Relaxed surfaces of CdZn4S5 (Imm2)

Miller indices refer to the conventional cell with roughly a = 3.9 Å, b = 19.4 Å, c = 5.5 Å. A slab's termination, or an adsorbate's site, needn't be the most stable one. Unless it was free, the lattice is the bulk crystal's, which may come from another functional.

A (010) slab (2 Cd, 10 S and 8 Zn atoms), relaxed in r2SCAN:
20
Lattice="3.863 0 0 0 5.4917 0 0 0 31.991" pbc="T T F"
S 1.932 4.104 7.153
Zn 0 5.151 7.667
Zn 1.932 2.768 9.037
S 0 1.45 9.065
S 1.932 3.923 11.109
Cd 0 0.046 11.183
Zn 1.932 2.792 13.142
S 0 1.473 13.248
S 1.932 4.2 15.02
Zn 0 0.047 15.096
Zn 1.932 2.793 16.895
S 0 1.454 16.971
S 1.932 4.219 18.743
Zn 0 0.046 18.849
Cd 1.932 2.792 20.808
S 0 1.177 20.882
S 1.932 4.195 22.926
Zn 0 0.022 22.954
Zn 1.932 2.405 24.324
S 0 1.359 24.838

A (100) slab (6 Cd, 30 S and 24 Zn atoms), relaxed in r2SCAN:
60
Lattice="5.4917 0 0 0 19.4305 0 0 0 24.0376" pbc="T T F"
S 1.115 9.715 6.92
S 1.425 2.148 7.023
S 1.425 17.283 7.023
S 1.393 5.886 7.156
S 1.393 13.545 7.156
Cd 0.305 0 7.447
Zn 0.298 3.984 7.676
Zn 0.257 7.765 7.665
Zn 0.257 11.666 7.665
Zn 0.298 15.446 7.676
Cd 2.627 9.715 8.936
S 3.841 0 9.004
Zn 2.654 2.021 8.977
Zn 2.654 17.409 8.977
Zn 2.671 5.798 9.081
Zn 2.671 13.632 9.081
S 4.063 3.902 9.162
S 4.074 7.663 9.208
S 4.074 11.768 9.208
S 4.063 15.528 9.162
Cd 5.391 0 11.033
S 1.355 2.079 10.967
S 1.114 9.715 11.024
S 1.355 17.352 10.967
Zn 5.429 3.942 11.092
S 1.33 5.839 11.051
S 1.33 13.592 11.051
Zn 5.429 15.489 11.092
Zn 5.405 7.717 11.15
Zn 5.405 11.714 11.15
Zn 2.659 1.998 12.887
Zn 2.683 5.773 12.946
Zn 2.683 13.657 12.946
Zn 2.659 17.432 12.887
S 3.859 0 13.014
S 4.075 3.876 12.986
Cd 2.645 9.715 13.004
S 4.075 15.554 12.986
S 4.101 7.636 13.07
S 4.101 11.794 13.07
S 1.328 2.053 14.829
S 1.328 17.378 14.829
S 1.317 5.813 14.875
S 1.317 13.617 14.875
Zn 5.417 3.917 14.956
S 1.095 9.715 15.033
Zn 5.417 15.513 14.956
Cd 5.372 0 15.102
Zn 5.4 7.694 15.061
Zn 5.4 11.737 15.061
Zn 3.003 1.95 16.373
Zn 3.044 5.731 16.361
Zn 3.044 13.699 16.361
Zn 3.003 17.48 16.373
Cd 3.051 9.715 16.59
S 4.139 3.83 16.882
S 4.139 15.601 16.882
S 4.17 7.568 17.015
S 4.17 11.863 17.015
S 3.861 0 17.118

A (152) slab (6 Cd, 30 S and 24 Zn atoms), relaxed in r2SCAN with the first 20 atoms held:
60
Lattice="9.479 0 0 3.1322 11.2112 0 0 0 24.3451" pbc="T T F"
S 6.976 0.094 11.069
S 7.108 6.713 11.249
Zn 9.459 6.676 11.197
S 3.951 8.82 11.184
Zn 6.289 8.906 11.182
Cd 3.137 11.208 11.237
Zn 6.305 2.317 11.261
S 3.967 2.359 11.337
Zn 3.145 4.541 11.258
S 10.274 4.476 11.253
S 6.959 10.188 13.008
Zn 6.31 5.559 13.136
S 10.281 7.703 13.123
Zn 3.14 7.789 13.121
Zn 3.156 1.2 13.2
S 7.125 3.359 13.192
Zn 9.475 3.424 13.198
S 3.96 5.596 13.189
Cd 9.467 10.091 13.177
S 0.819 1.242 13.276
S 3.852 2.399 6.998
S 10.22 10.973 7.172
S 10.195 4.517 7.324
S 7.034 6.643 7.313
S 3.883 8.868 7.299
Cd 6.195 2.007 7.63
Zn 2.917 4.283 7.777
Zn 6.058 8.608 7.814
Zn 12.386 10.851 7.765
Zn 9.213 6.469 7.863
S 0.694 1.218 9.123
Cd 3.217 1.219 9.141
Zn 3.129 7.808 9.213
Zn 9.452 10.065 9.159
Zn 9.472 3.455 9.253
S 3.94 5.612 9.333
Zn 6.302 5.651 9.277
S 10.259 7.858 9.341
S 7.11 10.003 9.266
S 7.137 3.479 9.409
S 7.128 6.643 15.037
S 3.788 9.065 14.985
S 4.018 2.274 15.085
S 10.331 4.529 15.095
Zn 9.466 6.721 15.13
Zn 0.038 0.097 15.207
S 7.167 0.1 15.227
Zn 6.369 2.298 15.192
Zn 3.214 4.481 15.151
Cd 6.296 9.037 15.2
Zn 3 0.926 16.614
Zn 9.331 3.089 16.557
Zn 6.173 5.248 16.555
Zn 9.225 9.88 16.643
Cd 2.873 7.51 16.702
S 0.816 1.129 17.129
S 7.159 3.31 17.121
S 4.002 5.383 17.14
S 9.956 7.805 17.123
S 7.093 10.216 17.28
